Relaxed structures: Pmn21 AgCu2PS4(010) on R-3m GeSb2Te4(0001)

2 cells of AgCu2PS4(010) on 6 of GeSb2Te4(0001), with [100] along [10-10]; the film is strained by +3.9% and −2.7% in the plane and +0.0% along its normal. The learned potential PET-MAD placed the film on the substrate, for up to three pairs of terminations. DFT then relaxed up to 6 Å on each side of the interface, with the rest of the substrate held and the rest of the film rigid, and the same atoms of each slab alone.

The interface (12 Ag, 24 Cu, 12 Ge, 12 P, 48 S, 24 Sb and 48 Te atoms), relaxed in r2SCAN+rVV10:
180
Lattice="0 7.3783 0 -12.7795 0 0 0 0 57.6" pbc="T T F"
Te -12.777 2.46 6.722
Te -8.518 2.46 6.722
Te -4.258 2.46 6.722
Te -10.648 6.149 6.722
Te -6.388 6.149 6.722
Te -2.128 6.149 6.722
Sb -10.644 1.232 8.421
Sb -6.384 1.232 8.421
Sb -2.124 1.232 8.421
Sb -12.774 4.921 8.421
Sb -8.514 4.921 8.421
Sb -4.254 4.921 8.421
Te -12.778 0.002 10.431
Te -8.518 0.002 10.431
Te -4.258 0.002 10.431
Te -10.648 3.692 10.431
Te -6.388 3.692 10.431
Te -2.129 3.692 10.431
Ge -8.52 2.459 12.088
Ge -4.26 2.459 12.088
Ge 0 2.459 12.088
Ge -10.65 6.149 12.088
Ge -6.39 6.149 12.088
Ge -2.13 6.149 12.088
Te -10.65 1.23 13.777
Te -6.39 1.23 13.777
Te -2.13 1.23 13.777
Te -8.52 4.919 13.777
Te -4.26 4.919 13.777
Te 0 4.919 13.777
Sb -8.52 0 15.785
Sb -4.26 0 15.785
Sb 0 0 15.785
Sb -10.65 3.689 15.785
Sb -6.39 3.689 15.785
Sb -2.13 3.689 15.785
Te -8.52 2.459 17.485
Te -4.26 2.459 17.485
Te 0 2.459 17.485
Te -10.65 6.149 17.485
Te -6.39 6.149 17.485
Te -2.13 6.149 17.485
Te -10.65 1.23 20.44
Te -6.39 1.23 20.44
Te -2.13 1.23 20.44
Te -8.52 4.919 20.44
Te -4.26 4.919 20.44
Te 0 4.919 20.44
Sb -8.52 0 22.14
Sb -4.26 0 22.14
Sb 0 0 22.14
Sb -10.65 3.689 22.14
Sb -6.39 3.689 22.14
Sb -2.13 3.689 22.14
Te -8.52 2.459 24.149
Te -4.26 2.459 24.149
Te 0 2.459 24.149
Te -10.65 6.149 24.149
Te -6.39 6.149 24.149
Te -2.13 6.149 24.149
Ge -10.65 1.23 25.838
Ge -6.39 1.23 25.838
Ge -2.13 1.23 25.838
Ge -8.52 4.919 25.838
Ge -4.26 4.919 25.838
Ge 0 4.919 25.838
Te -8.517 0.011 27.502
Te -4.261 0.02 27.493
Te 0 0.002 27.494
Te -10.656 3.694 27.539
Te -6.392 3.681 27.517
Te -2.12 3.695 27.529
Sb -8.522 2.473 29.518
Sb -4.25 2.459 29.529
Sb -0.006 2.462 29.545
Sb -10.645 6.168 29.486
Sb -6.384 6.15 29.49
Sb -2.142 6.161 29.495
Te -0.012 4.934 31.128
Te -6.381 1.228 31.188
Te -8.51 4.949 31.172
Te -4.256 4.94 31.195
Te -2.149 1.245 31.274
Te -10.634 1.253 31.277
S -12.561 3.214 34.215
S -6.197 3.243 34.153
S -12.561 6.593 34.222
S -6.199 6.566 34.166
S -2.645 4.899 34.615
S -9.063 4.897 34.735
Cu -10.437 3.172 34.83
Cu -4.056 3.198 34.783
Cu -10.434 6.622 34.833
Cu -4.056 6.6 34.786
P -6.957 4.901 35.091
P -0.559 4.902 35.088
Ag -7.083 1.22 35.379
Ag -0.735 1.217 35.448
S -9.589 1.209 35.491
S -3.234 1.21 35.465
Ag -3.881 4.898 37.009
Ag -10.315 4.897 37.076
S -6.449 4.897 37.124
S -0.098 4.899 37.134
P -10.19 1.209 37.483
P -3.822 1.209 37.464
S -12.249 1.208 37.694
S -5.882 1.208 37.66
Cu -0.715 3.048 38.289
Cu -7.094 3.059 38.289
Cu -7.093 6.734 38.29
Cu -0.715 6.747 38.291
S -9.383 2.889 38.402
S -3.009 2.889 38.385
S -9.383 6.906 38.4
S -3.009 6.907 38.383
S -12.577 3.245 40.408
S -6.188 3.245 40.408
S -12.578 6.55 40.41
S -6.189 6.55 40.41
Cu -10.269 3.049 40.519
Cu -3.88 3.049 40.519
Cu -10.278 6.747 40.514
Cu -3.888 6.747 40.514
S -9.11 4.899 41.168
S -2.72 4.899 41.168
P -7.032 4.897 41.347
P -0.642 4.897 41.347
Ag -7.141 1.207 41.628
Ag -0.751 1.207 41.628
S -9.667 1.207 41.707
S -3.277 1.207 41.707
S -6.474 4.896 43.346
S -0.084 4.896 43.346
Ag -10.339 4.894 43.418
Ag -3.95 4.894 43.418
P -10.224 1.204 43.705
P -3.834 1.204 43.705
S -12.302 1.208 43.88
S -5.912 1.208 43.88
Cu -7.078 3.054 44.534
Cu -0.688 3.054 44.534
Cu -7.076 6.74 44.531
Cu -0.686 6.74 44.531
S -9.382 2.857 44.642
S -2.992 2.857 44.642
S -9.381 6.929 44.64
S -2.992 6.929 44.64
S -12.562 3.215 46.64
S -6.172 3.215 46.64
S -12.563 6.578 46.642
S -6.173 6.578 46.642
Cu -10.265 3.033 46.778
Cu -3.876 3.033 46.778
Cu -10.269 6.761 46.778
Cu -3.879 6.761 46.778
S -9.049 4.897 47.318
S -2.659 4.897 47.318
P -6.99 4.895 47.545
P -0.6 4.895 47.545
S -9.671 1.209 47.974
Ag -7.092 1.206 47.993
S -3.281 1.209 47.974
Ag -0.703 1.206 47.993
S -6.409 4.893 49.542
S -0.019 4.893 49.542
Ag -10.269 4.889 49.57
Ag -3.879 4.889 49.57
P -10.166 1.203 50.029
P -3.777 1.203 50.029
Cu -7.26 2.911 50.175
Cu -0.87 2.911 50.175
Cu -7.263 6.87 50.17
Cu -0.873 6.87 50.17
S -12.248 1.2 50.457
S -5.859 1.2 50.457
S -9.364 2.873 50.901
S -2.974 2.873 50.901
S -9.365 6.909 50.9
S -2.975 6.909 50.9

The strained slab of Pmn21 AgCu2PS4(010) alone (12 Ag, 24 Cu, 12 P and 48 S atoms), relaxed in r2SCAN+rVV10:
96
Lattice="0 7.3783 0 -12.7795 0 0 0 0 30.24" pbc="T T F"
S -12.547 3.219 6.755
S -6.157 3.221 6.755
S -12.546 6.567 6.755
S -6.156 6.57 6.754
S -9.04 4.893 7.218
S -2.65 4.895 7.218
Cu -10.436 3.195 7.464
Cu -4.046 3.197 7.464
Cu -10.434 6.592 7.464
Cu -4.045 6.593 7.463
P -6.941 4.896 7.639
P -0.552 4.893 7.639
Ag -7.07 1.206 8.024
Ag -0.68 1.203 8.024
S -9.586 1.205 8.089
S -3.196 1.206 8.089
Ag -10.281 4.895 9.658
S -6.464 4.895 9.688
Ag -3.891 4.896 9.658
S -0.075 4.896 9.688
P -10.185 1.206 10.079
P -3.795 1.207 10.079
S -12.244 1.206 10.287
S -5.854 1.206 10.287
Cu -7.081 3.065 10.879
Cu -0.691 3.065 10.879
Cu -7.08 6.726 10.88
Cu -0.691 6.726 10.88
S -9.374 2.888 10.994
S -2.985 2.889 10.994
S -9.374 6.902 10.993
S -2.985 6.902 10.993
S -12.568 3.243 13.003
S -6.178 3.243 13.003
S -12.569 6.548 13.005
S -6.179 6.548 13.005
Cu -10.26 3.046 13.115
Cu -3.87 3.046 13.115
Cu -10.268 6.745 13.109
Cu -3.878 6.745 13.109
S -9.1 4.897 13.763
S -2.711 4.897 13.763
P -7.022 4.895 13.942
P -0.632 4.895 13.942
Ag -7.131 1.205 14.223
Ag -0.741 1.205 14.223
S -9.657 1.205 14.302
S -3.267 1.205 14.302
S -6.464 4.894 15.941
S -0.074 4.894 15.941
Ag -10.33 4.892 16.013
Ag -3.94 4.892 16.013
P -10.214 1.202 16.3
P -3.824 1.202 16.3
S -12.293 1.205 16.475
S -5.903 1.205 16.475
Cu -7.068 3.052 17.129
Cu -0.678 3.052 17.129
Cu -7.066 6.738 17.126
Cu -0.676 6.738 17.126
S -9.372 2.855 17.237
S -2.982 2.855 17.237
S -9.372 6.927 17.235
S -2.982 6.927 17.235
S -12.552 3.213 19.235
S -6.162 3.213 19.235
S -12.553 6.576 19.237
S -6.163 6.576 19.237
Cu -10.256 3.031 19.373
Cu -3.866 3.031 19.373
Cu -10.259 6.758 19.373
Cu -3.869 6.758 19.373
S -9.039 4.894 19.913
S -2.649 4.894 19.913
P -6.98 4.893 20.14
P -0.59 4.893 20.14
S -9.661 1.207 20.57
Ag -7.083 1.203 20.588
S -3.271 1.207 20.57
Ag -0.693 1.203 20.588
S -6.399 4.89 22.137
S -0.009 4.89 22.137
Ag -10.259 4.887 22.165
Ag -3.869 4.887 22.165
P -10.157 1.201 22.624
P -3.767 1.201 22.624
Cu -7.25 2.909 22.77
Cu -0.86 2.909 22.77
Cu -7.253 6.867 22.765
Cu -0.864 6.867 22.765
S -12.239 1.198 23.052
S -5.849 1.198 23.052
S -9.354 2.871 23.497
S -2.965 2.871 23.497
S -9.355 6.906 23.495
S -2.965 6.906 23.495
